Relaxed point defects in PdGe64 (R-3m)

Each is one defect in a periodic cell, named by the atoms that it adds and removes. Nearby atoms may have rearranged, and its site needn't be the most stable one. Unless it was free, the lattice is the bulk crystal's, which may come from another functional.

One interstitial H atom (Ge64HPd, charge +1), loosely relaxed in r2SCAN:
66
Lattice="8.0602 4.6536 6.5719 -8.0602 4.6536 6.5719 0 -9.3071 6.5719" pbc="T T T"
Ge -0.021 -2.36 2.902
Ge -2.032 1.168 2.866
Ge 2.062 1.175 2.918
Ge 0.003 0.002 3.636
Ge -0.099 -6.899 6.074
Ge 2.015 -3.471 6.148
Ge -3.995 -0.085 6.14
Ge 0.001 0.01 6.108
Ge 4.038 -0.021 6.146
Ge -5.971 3.197 6.076
Ge -2.032 3.499 6.148
Ge 5.939 3.46 6.134
Ge -2.004 -3.534 6.168
Ge 2.003 3.478 6.168
Pd -7.854 4.656 6.673
Ge 0.026 -4.647 7.016
Ge -1.972 -1.206 6.957
Ge 2.001 -1.148 6.955
Ge -3.945 2.204 7.015
Ge -0.022 2.325 6.957
Ge 3.977 2.282 7.01
Ge -4.017 -4.655 9.435
Ge 4.033 -4.648 9.429
Ge -6.048 -1.158 9.416
Ge -1.992 -1.166 9.417
Ge 2.009 -1.161 9.417
Ge 6.046 -1.161 9.406
Ge 0 2.32 9.417
Ge -2.018 5.826 9.412
Ge 2.032 5.795 9.404
Ge 0.01 -4.674 9.471
Ge -4.026 2.307 9.469
Ge 4.032 2.309 9.464
Ge -4.027 -2.313 10.206
Ge 4.028 -2.32 10.221
Ge 0.001 4.655 10.197
Ge -2.022 -5.823 10.264
Ge 2.031 -5.811 10.289
Ge 0.005 -2.335 10.253
Ge 6.033 1.134 10.287
Ge -6.053 1.151 10.262
Ge -2.002 1.151 10.261
Ge 2.004 1.155 10.255
Ge -4.002 4.641 10.265
Ge 4.031 4.637 10.257
Ge 0.011 -2.333 12.715
Ge 3.974 -2.303 12.677
Ge -3.917 -2.171 12.651
Ge -1.966 1.174 12.72
Ge 2.012 1.154 12.719
Ge 0.018 4.596 12.652
H -5.056 -4.612 13.152
Ge -2.016 -3.474 13.526
Ge 2.009 -3.509 13.526
Ge 4.022 0.001 13.548
Ge -4.007 0.095 13.545
Ge -2.007 3.492 13.526
Ge 2.024 3.474 13.531
Ge 5.937 -3.468 13.557
Ge -5.881 -3.262 13.619
Ge 0.013 -0.021 13.564
Ge -0.134 6.851 13.603
Ge 0.003 -0.015 16.031
Ge -2.028 -1.17 16.823
Ge 2.039 -1.193 16.783
Ge -0.008 2.334 16.778

One interstitial H atom (Ge64HPd, charge -1), loosely relaxed in r2SCAN:
66
Lattice="8.0602 4.6536 6.5719 -8.0602 4.6536 6.5719 0 -9.3071 6.5719" pbc="T T T"
Ge 0.006 -2.33 2.846
Ge -2.086 1.127 2.93
Ge 2.066 1.13 2.944
Ge -0.012 -0.011 3.681
Ge -2.046 -3.455 6.111
Ge 2.041 -3.459 6.127
Ge -0.001 -0.005 6.145
Ge -5.995 3.459 6.086
Ge 2.025 3.491 6.141
Ge 6.028 3.478 6.1
Ge -4.066 -0.02 6.187
Ge 4.063 -0.015 6.198
Ge -2.014 3.494 6.152
Ge -0.009 -4.441 7.036
Ge -2.032 -1.153 6.972
Ge 2.02 -1.149 6.975
Ge -4.019 2.31 6.975
Ge 0.004 2.324 6.964
Ge 4.027 2.319 6.981
Ge 0.017 -6.825 7.104
H 0.053 -6.93 8.696
Ge -4.025 -4.658 9.431
Ge 4.037 -4.653 9.422
Ge -2.029 -1.173 9.441
Ge 2.01 -1.169 9.44
Ge -4.053 2.312 9.442
Ge -0.001 2.311 9.43
Ge 4.042 2.309 9.441
Ge -2.027 5.788 9.422
Ge 2.021 5.781 9.42
Ge -0.001 -4.588 9.498
Ge -6.142 -1.242 9.471
Ge 6.126 -1.234 9.465
Ge -4.065 -2.329 10.239
Ge 4.041 -2.32 10.233
Ge -6.067 1.114 10.235
Ge 6.058 1.123 10.223
Ge -2.036 1.154 10.234
Ge -0.008 4.64 10.243
Ge -2.022 -5.821 10.267
Ge 2.024 -5.813 10.256
Ge -0.015 -2.291 10.307
Ge 2.018 1.155 10.256
Ge -4.005 4.611 10.322
Ge 3.997 4.614 10.311
Ge -3.992 -2.319 12.7
Ge 0.01 -2.33 12.737
Ge 4.006 -2.311 12.694
Ge -2.015 1.16 12.695
Ge 2.004 1.162 12.722
Ge -0.006 4.635 12.71
Ge -2.004 -3.498 13.539
Ge 2.019 -3.501 13.536
Ge -4.03 0.003 13.532
Ge -0.019 -0.023 13.506
Ge 4.025 0.007 13.538
Ge 0 6.978 13.519
Ge -5.896 -3.52 13.638
Ge 5.919 -3.507 13.618
Ge -2 3.463 13.573
Ge 1.987 3.474 13.582
Ge 0.007 0.015 15.947
Ge -2.013 -1.192 16.778
Ge 2.01 -1.194 16.764
Ge -0.017 2.211 17.05
Pd 0.025 0.439 18.994

One interstitial H atom (Ge64HPd, atomic moments summing to 0.7 μB), loosely relaxed in r2SCAN:
66
Lattice="8.0602 4.6536 6.5719 -8.0602 4.6536 6.5719 0 -9.3071 6.5719" pbc="T T T"
Ge 0.005 -2.341 2.865
Ge -2.077 1.11 2.911
Ge 2.048 1.122 2.908
Ge -0.01 -0.02 3.682
Ge 2.051 -3.461 6.141
Ge -2.054 -3.445 6.133
Ge -0.001 -0.008 6.149
Ge -6.014 3.443 6.116
Ge -2.007 3.481 6.145
Ge 2.02 3.481 6.141
Ge 6.053 3.47 6.121
Ge -4.054 -0.01 6.194
Ge 4.05 -0.003 6.2
Ge -0.008 -4.417 7.045
Ge 2.02 -1.15 6.98
Ge -2.029 -1.146 6.985
Ge -4.01 2.313 6.988
Ge 0.006 2.316 6.969
Ge 4.029 2.326 6.986
Ge -0.049 -6.805 7.055
H 0.074 -6.963 8.627
Ge -4.023 -4.667 9.443
Ge 4.029 -4.668 9.441
Ge 2.009 -1.169 9.445
Ge 0.002 2.307 9.437
Ge 4.034 2.316 9.45
Ge -2.025 5.768 9.43
Ge 2.023 5.763 9.428
Ge -0.004 -4.573 9.511
Ge -6.073 -1.206 9.462
Ge -2.021 -1.165 9.454
Ge 6.059 -1.196 9.475
Ge -4.037 2.313 9.455
Ge 6.048 1.146 10.248
Ge -2.015 -5.834 10.256
Ge 2.01 -5.826 10.252
Ge -4.038 -2.341 10.256
Ge -0.011 -2.279 10.326
Ge 4.019 -2.34 10.254
Ge -6.051 1.133 10.252
Ge -2.022 1.155 10.257
Ge 2.018 1.152 10.261
Ge -4.015 4.614 10.314
Ge -0.004 4.629 10.254
Ge 4.002 4.615 10.318
Ge -3.998 -2.33 12.714
Ge 3.987 -2.321 12.71
Ge -2.017 1.158 12.726
Ge 2.019 1.159 12.73
Ge -0.001 4.626 12.723
Ge 0.002 -2.324 12.767
Ge -2.006 -3.51 13.545
Ge 2.005 -3.512 13.544
Ge -0.001 -0.002 13.531
Ge 0.003 6.957 13.54
Ge -5.931 -3.536 13.585
Ge 5.914 -3.521 13.591
Ge -4.027 -0.01 13.551
Ge 4.029 -0.004 13.552
Ge -2.004 3.469 13.574
Ge 2.002 3.473 13.571
Ge 0.005 -0.039 15.996
Ge -2.028 -1.216 16.8
Ge 2.03 -1.222 16.791
Ge -0.006 2.276 16.866
Pd 0.034 0.604 18.74

One interstitial Li atom (Ge64LiPd, charge -1), loosely relaxed in r2SCAN:
66
Lattice="8.0602 4.6536 6.5719 -8.0602 4.6536 6.5719 0 -9.3071 6.5719" pbc="T T T"
Pd 0.013 -0.13 1.173
Ge 0.018 -2.337 2.766
Ge -2.035 1.21 2.896
Ge 2.035 1.192 2.884
Ge -0.031 0.04 3.774
Li 0.008 -2.294 5.294
Ge -4.033 0.006 6.149
Ge -6.022 3.489 6.138
Ge 6.051 3.48 6.131
Ge 0.005 -6.968 6.153
Ge -2.081 -3.52 6.174
Ge 2.084 -3.517 6.174
Ge 4.041 0.014 6.151
Ge -2.015 3.507 6.165
Ge 2.036 3.508 6.154
Ge 0.004 0.075 6.253
Ge -0.013 -4.655 6.994
Ge -2.055 -1.168 7.007
Ge 2.033 -1.163 7.006
Ge -4.033 2.319 6.983
Ge 4.026 2.329 6.981
Ge -0.001 2.392 7.01
Ge -6.045 -1.165 9.449
Ge 6.052 -1.165 9.446
Ge -4.005 2.348 9.435
Ge 4.038 2.349 9.436
Ge 2.015 5.825 9.447
Ge -4.032 -4.641 9.461
Ge 0.01 -4.632 9.452
Ge 4.042 -4.638 9.456
Ge -2.009 -1.153 9.459
Ge 2.025 -1.152 9.458
Ge 0.013 2.342 9.452
Ge -2.013 5.834 9.451
Ge -6.023 1.162 10.245
Ge 6.027 1.157 10.25
Ge -2.021 -5.784 10.281
Ge 2.01 -5.797 10.272
Ge -4.04 -2.321 10.262
Ge -0.006 -2.319 10.271
Ge 4.021 -2.323 10.267
Ge -2.018 1.169 10.261
Ge 2.02 1.172 10.26
Ge -4.034 4.657 10.269
Ge -0.014 4.652 10.252
Ge 4.013 4.661 10.268
Ge -3.972 -2.307 12.712
Ge 0.005 -2.32 12.726
Ge 3.991 -2.318 12.718
Ge -1.998 1.171 12.715
Ge 2.02 1.162 12.719
Ge 0.005 4.521 12.693
Ge -0.013 6.824 13.423
Ge -5.995 -3.451 13.539
Ge -0.008 -0.003 13.545
Ge -2.008 -3.492 13.568
Ge 1.987 -3.497 13.566
Ge 5.973 -3.465 13.557
Ge -3.988 -0.018 13.577
Ge 3.975 -0.027 13.583
Ge -2.052 3.466 13.566
Ge 2.03 3.459 13.567
Ge 0.012 0.014 15.998
Ge 2 -1.162 16.829
Ge -2.009 -1.148 16.827
Ge -0.011 2.321 16.837

One interstitial Li atom (Ge128LiPd2, charge +1), relaxed in r2SCAN:
131
Lattice="8.0602 -4.6536 13.1438 -8.0602 -4.6536 13.1438 0 -9.3071 -13.1438" pbc="T T T"
Ge -0.005 -9.295 -9.521
Ge -0.003 -9.296 -7.049
Ge -2.01 -10.446 -6.19
Ge 2 -10.447 -6.197
Ge -0.01 -6.979 -6.188
Ge -2.021 -10.454 -3.732
Ge 2.016 -10.454 -3.74
Ge -0.006 -6.99 -3.728
Ge -4.035 -11.622 -2.924
Ge -0.004 -11.562 -2.862
Ge 4.025 -11.622 -2.93
Ge -2.009 -8.143 -2.861
Ge 1.992 -8.144 -2.868
Ge -0.006 -4.656 -2.926
Ge -3.976 -11.595 -0.476
Ge 3.986 -11.6 -0.479
Ge 0 -4.713 -0.478
Ge 0.001 -11.616 -0.403
Ge 2.003 -8.151 -0.408
Ge -2.012 -8.147 -0.402
Pd 8.058 -13.958 -0.001
Ge -2.011 -12.784 0.392
Ge 2.008 -12.78 0.395
Ge -5.942 -12.711 0.414
Ge 5.936 -12.73 0.413
Ge -4.036 -9.293 0.396
Ge -0.009 -9.298 0.446
Ge 4.022 -9.296 0.395
Ge -2.025 -5.814 0.385
Ge 2.017 -5.819 0.381
Ge -0.019 -2.456 0.415
Ge -2.019 -12.795 2.848
Ge -2.033 -5.788 2.835
Ge 2.032 -5.791 2.83
Ge -6.021 -12.773 2.863
Ge 2.018 -12.794 2.851
Ge 6.016 -12.776 2.86
Ge -4.041 -9.31 2.852
Ge -0.004 -9.309 2.917
Ge 4.034 -9.309 2.85
Ge -0.005 -2.35 2.864
Ge -4.042 -6.972 3.641
Ge 4.033 -6.971 3.639
Ge -0.003 -6.925 3.594
Ge -0.005 -13.955 3.651
Ge -4.029 -13.939 3.703
Ge 4.018 -13.941 3.702
Ge -6.05 -10.459 3.704
Ge -2.05 -10.479 3.687
Ge 2.035 -10.476 3.688
Ge 6.033 -10.461 3.7
Ge -2.021 -3.48 3.703
Ge 2.006 -3.483 3.699
Ge 0.022 -6.794 6.02
Ge 0.002 -14.004 6.1
Ge -2.12 -10.555 6.145
Ge 2.106 -10.539 6.142
Ge -4.087 -6.934 6.093
Ge 4.099 -6.932 6.089
Ge -4.03 -13.959 6.156
Ge 4.027 -13.958 6.155
Ge -6.06 -10.456 6.158
Ge 6.047 -10.46 6.154
Ge -2.038 -3.468 6.157
Ge 2.027 -3.47 6.153
Pd -0.013 -9.205 6.46
Ge -2.018 -15.113 6.966
Ge 2.014 -15.118 6.963
Ge -4.103 -11.659 7.029
Ge -0.018 -11.729 6.986
Ge 4.076 -11.654 7.026
Ge -6.056 -8.131 6.965
Ge -2.166 -8.108 6.992
Ge 2.154 -8.087 6.978
Ge 6.055 -8.134 6.96
Ge -4.043 -4.635 6.97
Ge 4.029 -4.635 6.967
Ge -0.009 -4.55 7.02
Li 0.017 -7.022 8.513
Ge -2.011 -15.111 9.419
Ge 2.01 -15.112 9.416
Ge -0.006 -11.662 9.434
Ge -6.052 -8.134 9.419
Ge 6.049 -8.136 9.414
Ge -4.035 -4.651 9.421
Ge 4.031 -4.652 9.419
Ge -4.04 -11.648 9.477
Ge 4.03 -11.648 9.477
Ge -2.111 -8.166 9.472
Ge 2.103 -8.163 9.468
Ge -0.005 -4.587 9.508
Ge -0.008 -9.321 10.229
Ge -0.003 -16.249 10.259
Ge -2.02 -12.798 10.281
Ge 2.003 -12.799 10.278
Ge -4.095 -9.325 10.302
Ge 4.081 -9.325 10.298
Ge -6.026 -5.824 10.269
Ge -2.046 -5.807 10.29
Ge 2.032 -5.804 10.292
Ge 6.015 -5.828 10.266
Ge 0.013 -16.151 12.708
Ge -2.023 -12.786 12.736
Ge 2.013 -12.789 12.734
Ge -4.029 -9.305 12.748
Ge -0.002 -9.297 12.698
Ge 4.025 -9.305 12.746
Ge -5.942 -5.871 12.713
Ge 5.936 -5.89 12.714
Ge -2.014 -5.81 12.746
Ge 2 -5.805 12.749
Ge -2.011 -10.459 13.537
Ge 2.001 -10.461 13.532
Ge -0.009 -6.977 13.541
Ge -0.01 -13.891 13.603
Ge -3.993 -6.997 13.609
Ge 3.967 -6.999 13.606
Ge -2.003 -10.453 15.998
Ge 2.001 -10.458 15.993
Ge -0.004 -6.984 16.001
Ge -0.005 -13.946 16.051
Ge -4.025 -6.971 16.06
Ge 4.018 -6.972 16.056
Ge -0.005 -11.612 16.849
Ge 1.996 -8.14 16.849
Ge -2.01 -8.138 16.858
Ge 0.003 -11.61 19.309
Ge -2.004 -8.139 19.317
Ge 2 -8.142 19.309
Ge -0.005 -9.295 20.171
Ge -0.003 -9.302 22.643

One interstitial Ag atom (AgGe64Pd, charge +1), relaxed in r2SCAN:
66
Lattice="8.0602 4.6536 6.5719 -8.0602 4.6536 6.5719 0 -9.3071 6.5719" pbc="T T T"
Ge 0.013 -2.333 2.885
Ge -2.088 1.094 2.93
Ge 2.024 1.179 2.897
Ge -0.001 0.001 3.671
Ge 0.213 -6.787 6.096
Ge 2.142 -3.422 6.118
Ge 0.002 0.01 6.14
Ge 5.997 3.184 6.068
Ge -1.994 -3.418 6.16
Ge -4.051 0.005 6.216
Ge 4.02 -0.004 6.188
Ge -5.948 3.484 6.157
Ge -1.995 3.478 6.186
Ge 2.016 3.511 6.176
Ge 0.132 -4.455 7.007
Ge -2.018 -1.116 7.008
Ge 2.011 -1.141 6.975
Ge -3.991 2.318 7.036
Ge 0.018 2.32 6.984
Ge 3.96 2.287 7.05
Ag -1.842 -6.089 7.578
Ge 4.031 -4.652 9.441
Ge 2.014 -1.161 9.436
Ge -6.043 -1.15 9.417
Ge 0.005 2.33 9.444
Ge -2.031 5.793 9.395
Ge -4.047 -4.631 9.454
Ge 0.034 -4.606 9.503
Ge -2.013 -1.136 9.466
Ge 6.051 -1.138 9.452
Ge 4.03 2.345 9.502
Ge -4.019 2.354 9.488
Ge 2.005 5.824 9.456
Ge -4.039 -2.302 10.245
Ge 4.036 -2.32 10.234
Ge -6.034 1.164 10.249
Ge -0.017 4.659 10.241
Ge -2.028 -5.817 10.307
Ge 2.031 -5.811 10.291
Ge -0.007 -2.281 10.309
Ge -2.008 1.182 10.292
Ge 2.009 1.158 10.259
Ge 6.054 1.179 10.276
Ge -4.037 4.674 10.303
Ge 3.967 4.651 10.352
Ge -3.981 -2.302 12.693
Ge 3.931 -2.32 12.686
Ge 1.977 1.178 12.716
Ge 0.007 4.612 12.698
Ge -0.024 -2.302 12.765
Ge -1.989 1.185 12.753
Pd 7.892 -4.525 12.986
Ge -2.015 -3.501 13.52
Ge 3.991 0.054 13.538
Ge 2.011 3.483 13.549
Ge 5.617 -3.862 13.636
Ge -5.931 -3.455 13.593
Ge 1.959 -3.482 13.573
Ge -3.989 0.004 13.558
Ge -0.006 0.009 13.607
Ge -2.021 3.507 13.567
Ge 0.077 6.886 13.582
Ge 0.001 0.019 16.077
Ge -2.032 -1.205 16.776
Ge 2.021 -1.168 16.849
Ge 0.011 2.376 16.823

One interstitial Ag atom (AgGe64Pd, charge +3), relaxed in r2SCAN:
66
Lattice="8.0602 4.6536 6.5719 -8.0602 4.6536 6.5719 0 -9.3071 6.5719" pbc="T T T"
Pd 0.002 0 0.001
Ge 0.017 -2.365 2.871
Ge -2.04 1.194 2.871
Ge 2.049 1.183 2.887
Ge 0.004 0.001 3.576
Ge 0.067 0.038 6.024
Ge -0.078 -6.837 6.133
Ge -5.951 3.359 6.134
Ge 5.949 3.44 6.119
Ge -1.869 -3.628 6.156
Ge 2.07 -3.459 6.157
Ge 4.025 0.033 6.203
Ge -4.081 0.193 6.155
Ge -1.958 3.519 6.156
Ge 2.045 3.472 6.201
Ag -4.033 -2.327 6.617
Ge -1.852 -1.076 7.018
Ge 2.009 -1.144 6.956
Ge 0.02 2.31 6.954
Ge 0.157 -4.617 7.132
Ge 4.023 2.32 7.113
Ge -3.913 2.435 7.133
Ge -4.018 -4.705 9.426
Ge 4.018 -4.691 9.38
Ge 1.988 -1.162 9.401
Ge 6.047 -1.163 9.419
Ge -6.084 -1.129 9.425
Ge -0.012 2.303 9.399
Ge -2.053 5.822 9.38
Ge 2.016 5.819 9.421
Ge -1.988 -1.147 9.467
Ge 0.026 -4.655 9.566
Ge -4.018 2.35 9.567
Ge 4.048 2.335 9.566
Ge -4.044 -2.336 10.141
Ge 4.022 -2.35 10.141
Ge -0.022 4.655 10.142
Ge 1.994 1.15 10.246
Ge -2.011 -5.818 10.294
Ge 2.057 -5.822 10.329
Ge 0.016 -2.304 10.313
Ge 6.085 1.132 10.284
Ge -6.041 1.164 10.295
Ge -1.985 1.164 10.312
Ge -4.013 4.69 10.331
Ge 4.023 4.7 10.283
Ge 3.917 -2.444 12.574
Ge -4.016 -2.32 12.596
Ge -0.161 4.62 12.575
Ge 1.862 1.075 12.691
Ge -0.012 -2.31 12.758
Ge -2.006 1.145 12.758
Ge -2.038 -3.472 13.507
Ge -4.023 -0.033 13.508
Ge 1.963 -3.521 13.558
Ge -5.943 -3.438 13.591
Ge 5.956 -3.357 13.579
Ge 4.088 -0.203 13.552
Ge -2.068 3.46 13.557
Ge 1.865 3.636 13.551
Ge 0.085 6.837 13.58
Ge -0.06 -0.035 13.684
Ge -0.001 -0.001 16.134
Ge -2.044 -1.184 16.824
Ge 2.043 -1.193 16.843
Ge -0.012 2.364 16.842

One interstitial Ag atom (AgGe64Pd, charge -1), loosely relaxed in r2SCAN:
66
Lattice="8.0602 4.6536 6.5719 -8.0602 4.6536 6.5719 0 -9.3071 6.5719" pbc="T T T"
Ge 0.019 -2.331 2.855
Ge -2.007 1.14 2.885
Ge 2.001 1.132 2.871
Ge -0.015 -0.025 3.716
Ag 0.054 -4.751 4.645
Ge -4.045 0.044 6.145
Ge 4.029 0.033 6.147
Ge -6.05 3.491 6.131
Ge -1.988 3.499 6.15
Ge -2.061 -3.424 6.179
Ge 2.099 -3.428 6.165
Ge 0.006 0.006 6.167
Ge 2.019 3.493 6.155
Ge 6.059 3.467 6.154
Ge -0.023 -6.758 6.41
Ge -2.05 -1.11 6.982
Ge 2.019 -1.128 6.998
Ge -0.002 2.32 6.988
Ge 4.009 2.337 6.981
Ge -4.031 2.36 6.955
Ge -0.007 -4.413 7.228
Ge -4.015 -4.675 9.444
Ge 4.04 -4.674 9.446
Ge -5.996 -1.193 9.384
Ge -2.028 -1.182 9.442
Ge 5.99 -1.219 9.376
Ge 0.014 2.306 9.443
Ge -3.95 2.377 9.401
Ge 4.001 2.352 9.428
Ge -2.017 5.774 9.431
Ge 2.022 5.755 9.422
Ge 2.022 -1.175 9.454
Ge 0.02 -4.632 9.635
Ge -2.016 1.135 10.245
Ge 5.965 1.145 10.221
Ge -5.943 1.186 10.204
Ge -2.031 -5.851 10.279
Ge 2.032 -5.861 10.284
Ge -4.038 -2.366 10.278
Ge 3.999 -2.368 10.281
Ge -0.015 -2.294 10.318
Ge 2.012 1.139 10.26
Ge -0.014 4.619 10.259
Ge 4.026 4.645 10.273
Ge -4.049 4.656 10.27
Ge -4.026 -2.337 12.733
Ge 4.029 -2.331 12.734
Ge -2.032 1.166 12.696
Ge 2.047 1.165 12.706
Ge 0.004 4.617 12.713
Ge -0.003 -2.306 12.752
Ge -2.021 -3.501 13.55
Ge 1.998 -3.497 13.54
Ge -0.008 0.023 13.481
Ge -2.049 3.482 13.5
Ge 2.022 3.477 13.512
Ge -0.006 6.926 13.544
Ge 6.021 -3.487 13.577
Ge -6.074 -3.449 13.567
Ge -4.023 -0.025 13.565
Ge 4.017 -0.018 13.564
Ge 0.027 -0.158 15.9
Ge -0.029 2.228 16.696
Ge -2.038 -1.225 16.824
Ge 2.039 -1.248 16.799
Pd -0.043 0.377 18.425

One interstitial Ag atom (AgGe64Pd, charge +2, atomic moments summing to 0.7 μB), relaxed in r2SCAN:
66
Lattice="8.0602 4.6536 6.5719 -8.0602 4.6536 6.5719 0 -9.3071 6.5719" pbc="T T T"
Pd 0.001 -0.001 0.001
Ge 0.012 -2.363 2.855
Ge -2.041 1.19 2.853
Ge 2.057 1.188 2.875
Ge 0.007 0.004 3.565
Ge 0.078 0.047 6.019
Ge 5.935 3.429 6.14
Ge -0.038 -6.847 6.151
Ge -1.864 -3.598 6.163
Ge 2.053 -3.469 6.155
Ge 4.03 0.021 6.203
Ge -4.053 0.18 6.162
Ge -5.939 3.394 6.155
Ge -1.975 3.511 6.153
Ge 2.038 3.479 6.204
Ag -4.03 -2.328 6.643
Ge 2.01 -1.15 6.948
Ge 0.012 2.318 6.948
Ge -1.845 -1.07 7.003
Ge 0.13 -4.625 7.127
Ge 4.002 2.307 7.109
Ge -3.933 2.417 7.129
Ge -4.023 -4.703 9.422
Ge 4.023 -4.689 9.383
Ge 1.991 -1.161 9.399
Ge 6.054 -1.16 9.43
Ge -6.084 -1.134 9.422
Ge -0.008 2.304 9.399
Ge -2.049 5.827 9.382
Ge 2.022 5.822 9.43
Ge -1.98 -1.144 9.461
Ge 0.026 -4.654 9.566
Ge -4.016 2.348 9.568
Ge 4.043 2.333 9.565
Ge -4.039 -2.333 10.142
Ge 4.02 -2.348 10.139
Ge -0.023 4.654 10.14
Ge -2.016 -5.822 10.283
Ge 2.054 -5.824 10.326
Ge 0.014 -2.306 10.312
Ge 1.989 1.146 10.252
Ge 6.084 1.138 10.287
Ge -6.049 1.163 10.285
Ge -1.987 1.164 10.314
Ge -4.017 4.688 10.325
Ge 4.028 4.698 10.286
Ge 3.936 -2.429 12.577
Ge -3.998 -2.309 12.6
Ge -0.137 4.628 12.578
Ge 1.858 1.075 12.707
Ge -0.006 -2.315 12.763
Ge -2.005 1.151 12.764
Ge -2.032 -3.478 13.505
Ge 4.059 -0.194 13.544
Ge -4.026 -0.022 13.505
Ge 1.856 3.606 13.543
Ge 1.978 -3.512 13.561
Ge -5.931 -3.429 13.571
Ge 5.944 -3.394 13.557
Ge -2.052 3.469 13.56
Ge 0.044 6.846 13.56
Ge -0.068 -0.042 13.689
Ge -0.001 -0.004 16.143
Ge -2.051 -1.186 16.836
Ge 2.045 -1.19 16.859
Ge -0.008 2.362 16.856

One interstitial B atom (BGe64Pd, charge +3), loosely relaxed in r2SCAN:
66
Lattice="8.0602 4.6536 6.5719 -8.0602 4.6536 6.5719 0 -9.3071 6.5719" pbc="T T T"
Ge -0.021 -2.352 2.909
Ge -2.074 1.115 2.963
Ge 2.033 1.124 3.087
Ge -0.034 -0.032 3.726
Ge -0.414 -6.871 6
Ge -2.25 -3.36 6.105
Ge 2.212 -3.397 6.109
Ge -6.022 3.292 6.104
Ge 6.028 3.401 6.144
Ge -4.127 0.042 6.159
Ge -0.041 -0.025 6.176
Ge 4.034 0.01 6.158
Ge -1.972 3.493 6.158
Ge 2.02 3.493 6.307
Ge -0.038 -4.163 6.754
Ge -2.111 -1.07 7.003
Ge 2.006 -1.106 7.014
Ge -0.004 2.292 7.003
Ge -3.983 2.359 7.018
Ge 4.013 2.308 7.062
B 0.682 -5.872 7.571
Ge 0.111 -4.916 9.438
Ge -2.052 -1.225 9.449
Ge 5.976 -1.159 9.409
Ge -2.026 5.8 9.444
Ge 1.969 5.795 9.444
Ge -4.038 -4.683 9.462
Ge 4.034 -4.682 9.47
Ge -6.054 -1.169 9.453
Ge 1.997 -1.194 9.462
Ge -3.993 2.291 9.47
Ge -0.02 2.289 9.455
Ge 3.995 2.297 9.493
Ge -0.013 -2.428 10.172
Ge -6.047 1.158 10.231
Ge 6.013 1.152 10.242
Ge -0.03 4.623 10.247
Ge -2.039 -5.863 10.27
Ge -4.077 -2.365 10.274
Ge 4.007 -2.356 10.255
Ge -2.001 1.102 10.293
Ge 1.98 1.132 10.292
Ge -3.994 4.604 10.291
Ge 3.953 4.624 10.285
Ge 2.128 -5.874 10.468
Ge -0.07 -2.373 12.673
Ge -4.057 -2.315 12.73
Ge 3.919 -2.35 12.706
Ge 1.991 1.139 12.744
Ge -1.992 1.171 12.741
Ge -0.041 4.563 12.695
Pd -7.865 -4.543 13.148
Ge -0.018 -0.035 13.539
Ge -2.062 3.483 13.546
Ge -2.072 -3.518 13.563
Ge 1.922 -3.488 13.577
Ge 3.975 -0.053 13.588
Ge -3.96 -0.02 13.585
Ge 1.979 3.47 13.568
Ge -0.001 6.849 13.606
Ge 5.841 -3.546 13.671
Ge -6.162 -2.925 13.888
Ge -0.012 -0.046 16.018
Ge -0.058 2.344 16.702
Ge -2.025 -1.192 16.84
Ge 2.01 -1.201 16.823

One interstitial B atom (BGe64Pd, charge +1), loosely relaxed in r2SCAN:
66
Lattice="8.0602 4.6536 6.5719 -8.0602 4.6536 6.5719 0 -9.3071 6.5719" pbc="T T T"
Ge -0.02 -2.358 2.907
Ge -2.037 1.213 2.943
Ge 1.983 1.187 2.882
Ge -0.029 -0.008 3.671
Ge 0.564 -7.085 5.741
Ge -0.007 0.001 6.138
Ge -4.041 0.071 6.133
Ge -6.005 3.332 6.122
Ge 5.973 3.251 6.089
Ge 1.922 -3.512 6.213
Ge -2.182 -3.33 6.185
Ge 4.005 0.023 6.17
Ge -2.033 3.501 6.211
Ge 1.957 3.506 6.157
B -0.768 -6.144 6.854
Ge 1.993 -1.165 6.977
Ge -2.07 -1.045 6.987
Ge -0.028 2.312 6.982
Ge 3.927 2.338 7.041
Ge -4.018 2.315 7.059
Ge -0.214 -4.293 7.229
Ge -4.043 -4.661 9.439
Ge 3.994 -4.663 9.435
Ge -5.991 -1.129 9.352
Ge 2.01 -1.147 9.438
Ge -0.026 2.309 9.44
Ge -2.045 5.792 9.42
Ge 1.996 5.798 9.424
Ge 6.026 -1.154 9.46
Ge -2.026 -1.115 9.451
Ge -4.087 2.34 9.514
Ge 4.008 2.342 9.489
Ge -0.057 -4.546 9.632
Ge -4.028 -2.329 10.219
Ge 4.01 -2.339 10.248
Ge -0.029 4.641 10.229
Ge -2.056 -5.791 10.345
Ge 1.974 -5.789 10.271
Ge -0.013 -2.23 10.338
Ge -6.092 1.137 10.318
Ge -2.057 1.194 10.298
Ge 1.99 1.167 10.273
Ge 6.018 1.172 10.304
Ge -4.07 4.682 10.287
Ge 4.014 4.678 10.258
Ge -3.94 -2.326 12.675
Ge 3.975 -2.305 12.7
Ge 1.964 1.161 12.732
Ge -0.017 4.543 12.679
Ge 0.018 -2.276 12.757
Ge -2.08 1.167 12.756
Pd 7.897 -4.691 13.001
Ge -1.965 -3.481 13.545
Ge 1.997 -3.49 13.546
Ge 2.052 3.497 13.486
Ge -5.815 -3.635 13.581
Ge 6.101 -3.136 13.643
Ge -4.1 -0.025 13.554
Ge -0.061 0.011 13.558
Ge 3.959 0.007 13.552
Ge -2.065 3.493 13.57
Ge -0.003 6.794 13.606
Ge -0.02 -0.071 15.988
Ge 0.052 2.289 16.559
Ge -2.066 -1.199 16.795
Ge 2.016 -1.196 16.811
